Relaxed structures from a DFT study of a Si dangling bond (backed by two Si and one Ge) near the interface of HfO2/SiO2 on Si0.75Ge0.25(001) strained to Si

They can include metastable forms and reference structures, such as a clean host or a free molecule. Learned potentials proposed many of the starting structures, and made any amorphous part.

A reaction's end (Ge22H4Hf33O130Si100, charge +1, net moment 1 μB), relaxed in r2SCAN:
289
Lattice="10.8885 0 0 0 10.8885 0 1.0626 -0.3853 38.1647" pbc="T T T"
O 2.854 2.76 0.09
O 8.323 8.131 0.14
Si 4.059 3.859 0.215
Si 9.487 9.267 0.194
Si 1.603 1.745 0.318
Si 2.011 7.052 0.283
Si 4.085 9.384 0.267
Si 7.216 6.975 0.396
Si 7.516 1.798 0.474
Si 9.157 3.568 0.474
Ge 2.839 0.05 1.526
Si 0.258 8.133 1.488
Si 8.529 0.049 1.625
Si 5.692 2.77 1.596
Si 3.084 5.503 1.629
Ge 5.6 8.175 1.622
Ge 8.316 5.382 1.724
Ge 0.077 2.748 1.757
Si 4.31 1.367 2.918
Si 9.824 6.782 2.946
Ge 1.571 4.206 2.981
Si 1.535 9.514 2.955
Ge 7.034 9.61 2.954
Si 6.93 4.083 3.123
Si 4.349 6.8 3.1
Si 9.78 1.287 3.166
Ge 2.948 2.729 4.334
Ge 8.417 8.153 4.327
Si 5.626 0.034 4.356
Si 8.359 2.706 4.415
Si 0.216 5.5 4.418
Si 2.925 8.193 4.356
Si 5.666 5.465 4.501
Si 0.274 10.834 4.455
Si 6.988 1.358 5.736
Si 1.579 6.845 5.739
Si 1.612 1.358 5.78
Si 4.27 4.097 5.766
Si 9.752 4.087 5.762
Si 7.061 6.823 5.804
Si 4.303 9.538 5.75
Si 9.755 9.509 5.756
Si 2.985 0.031 7.146
Ge 8.366 -0.01 7.115
Si 0.234 2.72 7.131
Ge 5.622 2.708 7.124
Ge 2.92 5.474 7.144
Si 5.675 8.183 7.145
Si 8.43 5.466 7.151
Ge 11.08 8.135 7.153
Si 9.76 1.355 8.487
Si 1.558 4.094 8.527
Ge 7.013 4.112 8.51
Si 4.334 6.81 8.526
Si 7.024 9.52 8.544
Ge 1.587 9.553 8.517
Si 4.312 1.357 8.568
Si 9.739 6.787 8.587
Si 5.709 0.014 9.916
Si 11.045 -0.02 9.879
Ge 8.391 2.695 9.898
Si 2.965 2.781 9.876
Si 11.112 5.43 9.934
Si 5.653 5.46 9.923
Ge 2.976 8.162 9.937
Si 8.373 8.168 9.932
Si 1.54 1.399 11.089
Si 7.067 1.318 11.344
Si 4.334 4.093 11.328
Si 9.698 4.109 11.263
Si 1.586 6.782 11.31
Si 6.997 6.816 11.281
Si 9.722 9.517 11.335
Si 4.386 9.552 11.275
Ge 2.9 0.075 12.467
Ge 11.025 2.624 12.514
Si 5.755 2.735 12.69
Si 3.025 5.524 12.685
Ge 8.337 5.46 12.694
Si 11.108 8.14 12.667
Ge 5.677 8.177 12.75
Si 8.375 -0.045 12.784
Ge 1.506 4.106 13.791
Si 4.499 1.129 13.857
Si 1.647 9.549 13.87
Si 9.78 1.302 14.081
Si 9.746 6.833 14.085
Si 7.005 4.082 14.179
Si 4.253 6.883 14.203
Ge 7.091 9.485 14.336
H 3.897 2.217 14.871
Si 10.913 5.205 15.246
Si 0.564 0.138 15.284
Si 2.431 2.669 15.323
Si 5.085 10.319 15.347
Si 8.721 2.942 15.351
Si 3.245 8.724 15.362
Si 5.846 5.731 15.475
Si 8.267 7.805 15.648
O 1.684 1.296 15.67
O 9.848 4.064 15.806
O 7.074 6.723 15.902
H 0.842 5.768 16.34
O 2.892 3.423 16.643
O 8.179 2.185 16.688
O 11.211 10.259 16.709
O 2.464 8.631 16.823
O 5.098 5.386 16.88
O 8.899 8.094 17.13
Si 1.281 9.364 17.698
O 6.435 3.522 18.034
O 10.011 5.926 18.148
Si 7.833 2.711 18.188
Si 2.537 3.422 18.234
O 1.019 3.998 18.339
Si 5.306 4.647 18.303
Si 9.774 7.514 18.387
O 11.21 8.263 18.387
O 9.181 3.496 18.674
O 2.659 1.916 18.762
O 3.814 4.235 18.831
O 1.988 10.273 18.826
Si 10.442 4.527 18.869
O 7.428 1.492 19.135
O 5.966 5.567 19.451
Si 2.06 0.751 19.709
O 8.989 7.748 19.803
O 11.437 1.245 20.05
O 6.642 10.066 20.147
Si 7.512 0.535 20.428
O 10.659 4.807 20.423
O 9.11 0.25 20.596
O 2.925 0.565 21.046
Si 6.374 5.19 20.985
Si 10.37 1.022 21.225
O 7.807 4.514 21.253
Si 9.177 7.995 21.407
Hf 5.974 8.806 21.495
O 5.258 4.161 21.589
O 6.373 6.667 21.671
O 10.356 8.952 21.746
O 7.06 1.205 21.815
O 3.226 5.752 21.825
O 10.02 2.416 22.05
Hf 9.677 4.454 22.042
O 4.123 8.224 22.023
O 7.84 8.584 22.229
O 2.838 3.132 22.325
O 9.291 6.583 22.252
O 1.528 7.692 22.316
Si 3.866 4.363 22.357
O 11.02 0.275 22.507
Si 2.993 7.182 22.532
O 5.358 10.287 22.748
Hf 3.141 1.028 22.969
O 11.274 4.81 23.32
Hf 0.676 9.227 23.296
Hf 7.564 6.651 23.514
O 2.565 9.949 23.454
Hf 6.563 0.848 23.71
O 4.891 1.962 23.756
O 1.575 1.807 23.898
O 3.82 4.6 24.012
O 6.454 5.014 23.974
Hf 10.421 1.531 24.133
O 8.842 4.867 24.119
O 8.395 1.988 24.163
O 3.332 7.209 24.206
O 5.859 7.625 24.198
Hf 1.829 3.823 24.345
Hf 4.415 9.197 24.302
O 11.449 7.822 24.829
Hf 10.417 6.03 24.91
O 10.619 10.593 24.901
O 8.721 7.455 24.96
Hf 5.022 5.921 25.144
O 6.206 10.145 25.057
O 3.7 0.332 25.216
Hf 7.482 3.605 25.177
O 10.985 3.067 25.424
O 1.367 5.474 25.637
O 6.57 1.668 25.712
Hf 4.529 2.195 25.895
O 2.703 3.003 26.063
O 5.57 4.009 26.083
Hf 2.143 7.311 26.178
O 3.702 8.768 26.199
O 6.688 6.262 26.477
O 3.747 6.018 26.669
O 8.586 9.763 26.69
O 9.775 5.985 26.778
Hf 6.8 -0.257 26.928
O 1.44 0.767 27.009
Hf 8.283 7.582 26.956
O 1.265 9.111 27.033
Hf 10.505 10.411 26.958
O 7.981 3.749 27.066
Hf 3.002 10.467 27.074
O 9.909 1.444 27.192
Hf 0.923 2.706 27.325
O 4.68 0.873 27.513
O 6.483 8.798 27.718
Hf 6.495 4.907 28.052
O 1.933 6.895 28.236
O 9.958 7.936 28.188
O 7.254 1.122 28.354
O 10.375 3.904 28.365
Hf 8.862 2.486 28.538
O 2.229 3.779 28.481
O 4.893 3.648 28.6
Hf 3.363 5.461 28.653
O 8.005 6.165 28.71
Hf 9.938 5.843 28.918
O 5.211 6.372 29.007
O 2.754 9.712 29.029
O 10.605 10.324 29.037
Hf 0.819 8.501 29.142
Hf 5.587 1.87 29.364
O 0.912 1.856 29.506
O 7.285 3.461 29.562
Hf 5.756 8.311 29.551
O 5.399 10.465 29.813
O 3.719 1.493 30.055
O 11.056 6.924 30.277
O 9.264 1.871 30.433
Hf 2.346 2.954 30.36
O 2.899 5.097 30.541
O 7.373 8.187 30.528
Hf 10.887 0.479 30.746
Hf 3.599 10.347 30.679
O 9.523 4.657 30.895
O 4.39 8.453 31.047
O 0.904 9.349 31.048
O 5.84 2.491 31.395
Hf 7.916 3.23 31.553
O 1.936 0.845 31.759
O 1.042 3.676 31.808
Si 10.563 4.491 32.112
Si 7.698 8.392 32.097
O 3.488 3.364 32.232
O 7.061 4.917 32.228
Hf 11.15 7.854 32.298
O 9.868 0.081 32.436
O 2.379 7.197 32.418
O 9.158 7.832 32.37
O 7.446 9.941 32.463
Hf 2.5 5.17 32.614
Si 4.82 2.585 32.669
O 7.791 1.695 32.792
O 11.22 5.799 32.783
O 6.485 7.579 32.913
O 3.2 9.822 32.856
O 4.252 1.101 33.043
Si 8.393 0.233 33.075
Si 2.738 0.461 33.145
O 4.71 5.928 33.097
Hf 4.041 7.936 33.115
O 9.742 3.57 33.209
Si 6.36 5.925 33.242
O 5.433 3.304 34.001
O 11.195 8.705 34.092
O 1.916 0.766 34.465
O 2.423 5.169 34.578
O 8.25 0.044 34.7
O 7.174 5.824 34.656
Si 9.966 3.417 34.868
O 3.403 7.586 34.976
O 11.495 2.871 35.21
O 8.779 2.488 35.419
O 9.628 4.896 35.415
O 9.252 7.454 35.401
O 3.479 2.531 35.487
Si 5.106 2.782 35.524
Si 10.752 8.119 35.517
Si 1.945 1.952 35.578
Si 8.48 6.043 35.605
Si 2.427 6.423 35.594
Si 7.795 1.22 35.705
O 6.182 1.549 35.669
O 11.811 6.956 35.893
O 5.444 3.779 36.778
O 10.812 9.198 36.767
O 1.852 1.262 37.045
O 2.844 5.844 37.064
O 7.87 5.966 37.113
O 8.119 0.75 37.211
H 5.806 9.57 37.229
H 10.73 3.63 37.331
O 4.033 7.9 37.965

A reaction's end (Ge22H4Hf33O130Si100, charge +1, net moment 1 μB), relaxed in r2SCAN:
289
Lattice="10.8885 0 0 0 10.8885 0 1.0626 -0.3853 38.1647" pbc="T T T"
O 2.843 2.771 0.105
Si 4.05 3.868 0.212
O 8.315 8.141 0.152
Si 9.479 9.276 0.188
Si 1.592 1.754 0.318
Si 2.003 7.059 0.277
Si 4.077 9.396 0.269
Si 7.209 6.981 0.391
Si 7.505 1.806 0.47
Si 9.148 3.577 0.472
Ge 2.83 0.06 1.542
Si 0.25 8.143 1.494
Si 8.517 0.058 1.632
Si 5.683 2.78 1.604
Si 3.071 5.511 1.637
Ge 5.591 8.185 1.631
Ge 8.308 5.388 1.735
Ge 0.064 2.759 1.768
Si 4.298 1.381 2.926
Si 9.814 6.794 2.948
Ge 1.559 4.216 2.986
Si 1.52 9.526 2.964
Ge 7.022 9.62 2.959
Si 6.917 4.095 3.131
Si 4.335 6.812 3.104
Si 9.764 1.298 3.173
Ge 8.405 8.163 4.349
Si 5.614 0.046 4.376
Ge 2.934 2.74 4.36
Si 8.345 2.718 4.431
Si 0.199 5.508 4.437
Si 2.911 8.205 4.37
Si 0.259 -0.041 4.469
Si 5.65 5.477 4.512
Si 1.567 6.855 5.75
Si 1.588 1.371 5.8
Si 6.976 1.37 5.752
Si 4.26 4.109 5.781
Si 9.733 4.098 5.779
Si 7.041 6.834 5.818
Si 9.743 9.522 5.77
Si 4.285 9.552 5.765
Ge 8.355 0.003 7.144
Si 2.965 0.045 7.169
Si 0.209 2.736 7.163
Ge 5.612 2.72 7.153
Ge 2.904 5.482 7.169
Si 8.408 5.476 7.175
Ge 11.069 8.15 7.177
Si 5.657 8.198 7.167
Si 9.735 1.373 8.525
Ge 6.999 4.123 8.542
Si 4.317 6.822 8.543
Ge 1.569 9.57 8.541
Si 4.29 1.373 8.588
Si 1.541 4.106 8.552
Si 9.721 6.801 8.6
Si 7.006 9.536 8.565
Si 5.688 0.03 9.941
Si 11.033 0.003 9.921
Si 2.945 2.794 9.91
Ge 8.356 2.7 9.962
Si 11.093 5.449 9.957
Si 5.63 5.47 9.957
Ge 2.96 8.176 9.965
Si 8.358 8.184 9.952
Si 1.551 1.395 11.137
Si 9.7 4.115 11.29
Si 1.558 6.806 11.331
Si 6.984 6.829 11.295
Si 4.372 9.56 11.291
Si 6.997 1.342 11.404
Si 4.306 4.112 11.365
Si 9.691 9.543 11.359
Ge 2.952 0.104 12.526
Ge 11.054 2.656 12.564
Si 2.971 5.533 12.714
Ge 8.328 5.47 12.715
Si 11.091 8.177 12.692
Si 8.331 -0.027 12.81
Si 5.657 2.731 12.776
Ge 5.68 8.19 12.766
Ge 1.557 4.074 13.895
Si 1.639 9.589 13.884
Si 4.282 1.329 14.088
Si 9.762 1.313 14.074
Si 9.74 6.846 14.089
Si 6.977 4.097 14.177
Si 4.228 6.91 14.194
Ge 7.029 9.522 14.363
Si 2.632 2.502 15.25
Si 0.538 0.168 15.317
Si 8.706 2.958 15.344
Si 10.916 5.21 15.255
Si 3.247 8.765 15.372
Si 5.049 10.418 15.42
Si 5.828 5.755 15.469
Si 8.251 7.828 15.646
O 1.559 1.371 15.742
O 9.813 4.095 15.8
O 7.058 6.746 15.884
H 0.801 5.821 16.354
O 3.057 3.304 16.587
O 8.173 2.177 16.671
O 11.18 10.232 16.712
H 5.295 -0.038 16.825
O 2.46 8.638 16.831
O 5.097 5.416 16.88
O 8.896 8.068 17.133
Si 1.265 9.353 17.699
O 6.47 3.554 18.017
Si 2.585 3.373 18.139
Si 7.847 2.711 18.172
O 1.059 3.967 18.235
O 10.024 5.897 18.156
Si 5.309 4.648 18.286
Si 9.778 7.484 18.38
O 11.211 8.236 18.388
O 2.677 1.89 18.743
O 9.219 3.459 18.651
O 3.822 4.212 18.799
Si 10.495 4.481 18.822
O 1.956 10.26 18.839
O 7.419 1.505 19.13
O 5.951 5.567 19.449
Si 2.06 0.75 19.695
O 8.991 7.725 19.797
O 0.558 1.27 20.049
O 6.656 10.065 20.138
Si 7.519 0.54 20.415
O 10.721 4.732 20.386
O 9.118 0.258 20.58
O 2.924 0.56 21.037
Si 6.385 5.183 20.969
Si 10.377 1.027 21.213
O 7.828 4.521 21.229
Si 9.188 7.985 21.394
Hf 5.99 8.797 21.478
O 5.279 4.15 21.589
O 6.382 6.657 21.667
O 10.365 8.946 21.733
O 7.069 1.202 21.808
O 3.244 5.746 21.818
Hf 9.707 4.455 21.999
O 4.14 8.22 22.033
O 10.02 2.411 22.055
O 9.314 6.574 22.242
O 7.851 8.571 22.219
O 2.849 3.128 22.32
Si 3.883 4.355 22.348
O 1.541 7.686 22.305
O 11.026 0.271 22.493
Si 3.006 7.174 22.525
O 5.377 10.274 22.736
Hf 3.145 1.023 22.953
O 11.287 4.806 23.303
Hf 0.685 9.223 23.28
O 2.575 9.944 23.446
Hf 7.574 6.633 23.497
Hf 6.571 0.84 23.699
O 4.897 1.952 23.745
O 1.582 1.803 23.887
O 3.833 4.59 24.005
O 6.463 5.001 23.974
Hf 10.426 1.528 24.117
O 8.853 4.854 24.106
O 8.4 1.973 24.163
O 3.338 7.198 24.201
O 5.87 7.609 24.195
Hf 1.839 3.818 24.33
Hf 4.427 9.185 24.286
O 11.455 7.817 24.815
Hf 10.423 6.022 24.892
O 8.725 7.444 24.947
O 10.629 10.59 24.89
O 6.211 10.136 25.05
Hf 5.03 5.914 25.139
O 3.706 0.328 25.212
Hf 7.494 3.597 25.169
O 10.991 3.064 25.413
O 1.372 5.469 25.624
O 6.574 1.66 25.706
Hf 4.534 2.19 25.88
O 2.708 3 26.055
O 5.579 4.002 26.085
Hf 2.147 7.306 26.165
O 3.706 8.762 26.186
O 6.692 6.26 26.477
O 3.751 6.013 26.664
O 8.594 9.757 26.679
O 9.781 5.981 26.766
Hf 6.81 -0.26 26.915
Hf 8.289 7.574 26.941
Hf 10.512 10.409 26.943
O 1.446 0.765 27.006
O 1.27 9.107 27.023
O 7.987 3.744 27.062
Hf 3.01 10.463 27.058
O 9.915 1.441 27.186
Hf 0.928 2.704 27.309
O 4.681 0.877 27.509
O 6.488 8.799 27.713
Hf 6.499 4.903 28.045
O 1.931 6.887 28.226
O 9.964 7.93 28.178
O 7.257 1.117 28.349
O 10.38 3.899 28.359
Hf 8.866 2.481 28.53
O 2.231 3.775 28.475
O 4.894 3.651 28.605
Hf 3.367 5.458 28.644
O 8.013 6.157 28.704
Hf 9.945 5.841 28.904
O 5.213 6.372 29.003
O 2.76 9.704 29.019
O 10.61 10.32 29.029
Hf 0.824 8.499 29.129
Hf 5.587 1.865 29.354
O 0.914 1.853 29.506
Hf 5.758 8.311 29.542
O 7.287 3.454 29.558
O 5.397 10.463 29.811
O 3.72 1.49 30.056
O 11.056 6.925 30.274
O 9.264 1.865 30.429
Hf 2.348 2.953 30.352
O 2.895 5.1 30.535
O 7.374 8.189 30.523
Hf 10.888 0.476 30.736
Hf 3.594 10.344 30.669
O 9.525 4.65 30.894
O 4.393 8.451 31.045
O 0.914 9.349 31.04
O 5.843 2.485 31.393
Hf 7.918 3.226 31.542
O 1.938 0.844 31.76
O 1.046 3.675 31.807
Si 10.566 4.489 32.108
Si 7.7 8.393 32.091
O 3.492 3.367 32.226
O 7.065 4.913 32.228
Hf 11.152 7.853 32.284
O 9.872 0.077 32.433
O 2.38 7.199 32.415
O 9.16 7.834 32.367
O 7.447 9.941 32.464
Hf 2.501 5.17 32.603
Si 4.823 2.587 32.664
O 7.798 1.697 32.795
O 11.221 5.799 32.778
O 6.488 7.578 32.908
O 3.206 9.824 32.857
Si 8.398 0.232 33.07
Si 2.741 0.462 33.143
O 4.252 1.109 33.055
O 4.713 5.928 33.094
Hf 4.045 7.938 33.104
O 9.749 3.571 33.212
Si 6.362 5.925 33.235
O 5.431 3.31 33.999
O 11.197 8.703 34.086
O 1.918 0.767 34.466
O 2.422 5.171 34.574
O 8.254 0.045 34.699
O 7.173 5.826 34.654
Si 9.968 3.42 34.866
O 3.407 7.59 34.974
O 11.496 2.874 35.217
O 8.784 2.49 35.425
O 9.628 4.897 35.42
O 9.252 7.455 35.405
O 3.479 2.532 35.496
Si 5.105 2.786 35.518
Si 10.754 8.12 35.509
Si 1.945 1.953 35.574
Si 8.48 6.045 35.6
Si 2.43 6.427 35.584
Si 7.796 1.224 35.698
O 6.184 1.556 35.67
O 11.815 6.962 35.898
O 5.438 3.781 36.779
O 10.806 9.201 36.764
O 1.847 1.267 37.048
O 2.846 5.851 37.061
O 7.868 5.972 37.111
O 8.112 0.754 37.211
H 5.793 9.584 37.23
H 10.728 3.647 37.335
O 4.026 7.91 37.974

A reaction's end (Ge22H4Hf33O130Si100, charge +1, net moment 1 μB), relaxed in r2SCAN:
289
Lattice="10.8885 0 0 0 10.8885 0 1.0626 -0.3853 38.1647" pbc="T T T"
O 2.813 2.791 0.098
O 8.28 8.163 0.139
Si 4.024 3.884 0.203
Si 9.452 9.291 0.175
Si 4.037 9.414 0.248
Si 1.565 1.771 0.311
Si 1.971 7.072 0.271
Si 7.181 6.998 0.377
Si 7.479 1.823 0.462
Si 9.118 3.597 0.458
Ge 2.798 0.077 1.53
Si 0.217 8.158 1.483
Si 8.49 0.077 1.619
Si 5.653 2.796 1.593
Si 3.044 5.529 1.627
Ge 5.556 8.203 1.606
Ge 8.277 5.407 1.722
Ge 10.921 2.779 1.753
Si 4.262 1.401 2.911
Si 9.777 6.815 2.934
Si 1.483 9.546 2.95
Ge 6.982 9.643 2.933
Ge 1.523 4.238 2.969
Si 6.882 4.117 3.117
Si 4.302 6.836 3.089
Si 9.73 1.321 3.159
Ge 2.896 2.762 4.341
Ge 8.362 8.189 4.323
Si 5.575 0.065 4.355
Si 8.308 2.74 4.415
Si 0.162 5.529 4.419
Si 2.874 8.227 4.352
Si 0.222 -0.019 4.453
Si 5.614 5.501 4.496
Si 6.932 1.392 5.728
Si 1.527 6.878 5.73
Si 9.695 9.547 5.745
Si 4.242 9.578 5.746
Si 1.548 1.398 5.781
Si 4.219 4.134 5.759
Si 9.693 4.124 5.76
Si 7 6.867 5.796
Ge 8.307 0.028 7.12
Si 2.92 0.071 7.148
Ge 5.566 2.741 7.128
Si 11.058 2.763 7.143
Ge 2.862 5.505 7.147
Si 8.366 5.511 7.145
Si 5.611 8.226 7.149
Ge 11.016 8.171 7.146
Si 9.686 1.401 8.494
Si 1.5 4.133 8.535
Ge 6.948 4.163 8.498
Si 4.271 6.848 8.521
Ge 1.507 9.599 8.505
Si 6.957 9.567 8.544
Si 4.242 1.4 8.568
Si 9.677 6.826 8.579
Si 10.975 0.031 9.89
Si 5.638 0.062 9.922
Si 2.898 2.82 9.895
Ge 8.315 2.756 9.909
Si 5.58 5.488 9.931
Si 11.049 5.477 9.939
Ge 2.887 8.198 9.92
Si 8.308 8.21 9.923
Si 1.495 1.415 11.109
Si 4.288 9.586 11.241
Si 6.939 1.433 11.346
Si 9.658 4.14 11.27
Si 1.502 6.841 11.317
Si 6.95 6.836 11.259
Si 9.634 9.57 11.33
Si 4.253 4.143 11.355
Ge 2.899 0.138 12.5
Ge 11.007 2.671 12.544
Si 8.286 0.073 12.727
Ge 8.288 5.489 12.695
Si 2.913 5.561 12.698
Ge 5.561 8.147 12.683
Si 11.047 8.227 12.679
Si 5.599 2.77 12.78
Ge 1.53 4.072 13.882
Si 1.608 9.62 13.871
Ge 6.541 9.905 14.024
Si 4.269 1.297 14.075
Si 9.722 1.334 14.072
Si 9.724 6.849 14.057
Si 6.947 4.138 14.18
Si 4.149 6.937 14.197
Si 2.625 2.496 15.225
Si 10.899 5.218 15.234
Si 0.508 0.18 15.32
Si 8.676 2.984 15.341
H 7.995 9.212 15.315
Si 5.815 5.84 15.438
Si 3.248 8.846 15.358
O 1.522 1.394 15.735
O 6.954 6.983 15.734
Si 8.354 7.791 15.721
Si 4.992 10.554 15.679
O 9.774 4.132 15.792
H 0.766 5.844 16.338
O 3.095 3.286 16.557
O 8.194 2.18 16.672
O 11.154 10.235 16.716
O 2.43 8.649 16.799
O 5.198 5.471 16.893
O 8.92 7.892 17.229
Si 1.262 9.361 17.695
O 6.553 3.585 18.038
Si 2.661 3.345 18.121
Si 7.9 2.696 18.186
O 1.134 3.921 18.245
O 10.143 5.838 18.24
Si 5.38 4.669 18.283
O 11.239 8.238 18.417
Si 9.856 7.408 18.465
O 2.761 1.869 18.74
O 9.296 3.401 18.665
O 3.894 4.201 18.761
O 1.959 10.269 18.829
Si 10.581 4.404 18.867
O 7.453 1.493 19.139
O 5.985 5.582 19.47
Si 2.109 0.749 19.694
O 9.049 7.658 19.862
O 0.62 1.303 20.064
O 6.726 10.037 20.151
Si 7.576 0.521 20.419
O 10.797 4.634 20.436
O 9.182 0.257 20.567
O 2.971 0.537 21.035
Si 6.419 5.172 20.983
Si 10.434 1.023 21.219
O 7.866 4.511 21.232
Si 9.225 7.956 21.45
Hf 6.031 8.777 21.485
O 5.311 4.136 21.596
O 6.42 6.638 21.695
O 7.129 1.173 21.819
O 3.273 5.728 21.826
O 10.383 8.942 21.772
Hf 9.736 4.428 22.026
O 4.18 8.198 22.043
O 10.047 2.386 22.084
O 2.88 3.109 22.319
O 9.361 6.55 22.3
O 1.576 7.678 22.306
O 7.881 8.543 22.254
Si 3.912 4.336 22.353
O 11.092 0.261 22.491
Si 3.038 7.159 22.531
O 5.421 10.249 22.741
Hf 3.172 1.01 22.95
O 11.313 4.789 23.322
Hf 0.727 9.212 23.295
O 2.617 9.929 23.45
Hf 7.595 6.61 23.528
Hf 6.605 0.82 23.704
O 4.928 1.928 23.743
O 1.617 1.791 23.902
O 3.86 4.566 24.012
O 6.486 4.975 23.988
Hf 10.459 1.511 24.123
O 8.877 4.829 24.133
O 8.431 1.952 24.182
O 3.365 7.178 24.207
O 5.896 7.587 24.22
Hf 1.867 3.803 24.344
Hf 4.46 9.167 24.293
O 11.486 7.801 24.822
Hf 10.447 6.009 24.903
O 10.655 10.57 24.892
O 8.751 7.431 24.967
O 6.237 10.12 25.057
O 3.732 0.313 25.22
Hf 7.518 3.574 25.185
Hf 5.051 5.891 25.151
O 11.017 3.044 25.421
O 1.395 5.452 25.639
O 6.596 1.642 25.714
Hf 4.555 2.172 25.881
O 2.733 2.986 26.069
O 5.6 3.982 26.1
Hf 2.171 7.291 26.175
O 3.728 8.748 26.192
O 6.714 6.242 26.486
O 3.773 5.997 26.674
O 8.614 9.744 26.688
O 9.805 5.966 26.778
Hf 6.833 -0.272 26.923
Hf 10.532 10.395 26.949
O 1.464 0.75 27.009
Hf 8.309 7.561 26.956
O 1.29 9.093 27.029
O 8.007 3.73 27.077
Hf 3.03 10.451 27.062
O 9.931 1.426 27.192
Hf 0.947 2.689 27.318
O 4.697 0.869 27.517
O 6.503 8.787 27.718
Hf 6.518 4.89 28.056
O 1.954 6.877 28.235
O 9.983 7.919 28.185
O 7.273 1.103 28.359
O 10.398 3.883 28.367
Hf 8.885 2.465 28.538
O 2.245 3.764 28.483
O 4.907 3.647 28.621
Hf 3.388 5.442 28.654
O 8.033 6.144 28.713
Hf 9.964 5.825 28.91
O 5.231 6.363 29.012
O 2.776 9.693 29.024
O 10.626 10.308 29.033
Hf 0.843 8.486 29.134
Hf 5.6 1.854 29.358
O 0.925 1.838 29.508
Hf 5.766 8.303 29.545
O 7.3 3.438 29.563
O 5.409 10.456 29.819
O 3.731 1.481 30.06
O 11.074 6.912 30.279
O 9.278 1.855 30.44
Hf 2.355 2.94 30.358
O 2.903 5.09 30.542
O 7.384 8.183 30.521
Hf 10.898 0.463 30.742
Hf 3.606 10.337 30.674
O 9.532 4.643 30.891
O 4.4 8.443 31.049
O 0.924 9.338 31.045
O 5.85 2.477 31.397
Hf 7.926 3.216 31.547
O 1.946 0.834 31.761
O 1.049 3.664 31.81
Si 10.571 4.482 32.106
Si 7.705 8.381 32.09
O 3.493 3.355 32.23
O 7.066 4.904 32.22
Hf 11.156 7.842 32.283
O 9.877 0.065 32.437
O 2.383 7.19 32.418
O 9.164 7.818 32.367
O 7.453 9.928 32.468
Hf 2.505 5.161 32.605
Si 4.826 2.578 32.664
O 7.801 1.684 32.795
O 11.225 5.789 32.782
O 6.489 7.567 32.902
O 3.212 9.816 32.862
Si 8.402 0.221 33.072
Si 2.746 0.453 33.145
O 4.258 1.1 33.06
O 4.711 5.918 33.091
Hf 4.048 7.929 33.104
O 9.742 3.566 33.206
Si 6.36 5.914 33.227
O 5.431 3.309 33.996
O 11.195 8.704 34.08
O 1.914 0.763 34.462
O 2.419 5.166 34.577
O 7.17 5.816 34.647
O 8.249 0.04 34.701
Si 9.959 3.418 34.859
O 3.407 7.583 34.974
O 11.486 2.872 35.207
O 8.772 2.491 35.418
O 9.622 4.896 35.413
O 9.246 7.454 35.395
O 3.47 2.531 35.488
Si 5.095 2.786 35.513
Si 10.747 8.122 35.501
Si 1.936 1.954 35.565
Si 8.474 6.044 35.59
Si 2.422 6.425 35.581
Si 7.784 1.223 35.691
O 6.172 1.555 35.666
O 11.809 6.965 35.892
O 5.423 3.786 36.771
O 10.791 9.206 36.752
O 1.828 1.273 37.039
O 2.828 5.85 37.061
O 7.856 5.976 37.099
O 8.095 0.759 37.206
H 5.747 9.605 37.208
H 10.7 3.664 37.321
O 3.982 7.931 37.962
